Relaxed crystal structures

La3Cu3Bi4 (I-43d), relaxed in PBE:
{"group": "I-43d", "cell": {"a": 10.123}, "sites": [["La", "12a", 0.375, 0, 0.25], ["Cu", "12b", 0.875, 0, 0.25], ["Bi", "16c", 0.0816, 0.0816, 0.0816]]}

LaPdBi (F-43m), relaxed in PBE:
{"group": "F-43m", "cell": {"a": 6.956}, "sites": [["La", "4a", 0, 0, 0], ["Bi", "4b", 0.5, 0.5, 0.5], ["Pd", "4c", 0.25, 0.25, 0.25]]}

Li3La3Bi4 (I-43d), relaxed in PBE:
{"group": "I-43d", "cell": {"a": 10.26}, "sites": [["La", "12a", 0.375, 0, 0.25], ["Li", "12b", 0.875, 0, 0.25], ["Bi", "16c", 0.0774, 0.0774, 0.0774]]}

La3Ag3Bi4 (I-43d), relaxed in PBE:
{"group": "I-43d", "cell": {"a": 10.457}, "sites": [["La", "12a", 0.375, 0, 0.25], ["Ag", "12b", 0.875, 0, 0.25], ["Bi", "16c", 0.0863, 0.0863, 0.0863]]}

La2Mg3Bi4 (P-3m1), relaxed in PBE:
{"group": "P-3m1", "cell": {"a": 9.565, "c": 7.731}, "sites": [["La", "1a", 0, 0, 0], ["La", "3e", 0.5, 0, 0], ["Mg", "6i", 0.166, 0.834, 0.6304], ["Bi", "6i", 0.1719, 0.8281, 0.248], ["Bi", "2d", "1/3", "2/3", 0.7628]]}

Ba3La4Bi6 (R3), relaxed in PBE:
{"group": "R3", "cell": {"a": 14.329, "c": 8.879}, "sites": [["La", "3a", 0, 0, 0.644], ["La", "9b", 0.201, 0.9336, 0.2577], ["Ba", "9b", 0.07, 0.7795, 0.771], ["Bi", "9b", 0.8462, 0.0494, 0.4159], ["Bi", "9b", 0.9602, 0.1822, 0.8836]]}

LiLaBi2 (P4/nmm), relaxed in PBE:
{"group": "P4/nmm", "origin": 2, "cell": {"a": 4.584, "c": 10.892}, "sites": [["Li", "2a", 0.75, 0.25, 0], ["La", "2c", 0.25, 0.25, 0.2549], ["Bi", "2b", 0.75, 0.25, 0.5], ["Bi", "2c", 0.25, 0.25, 0.8409]]}
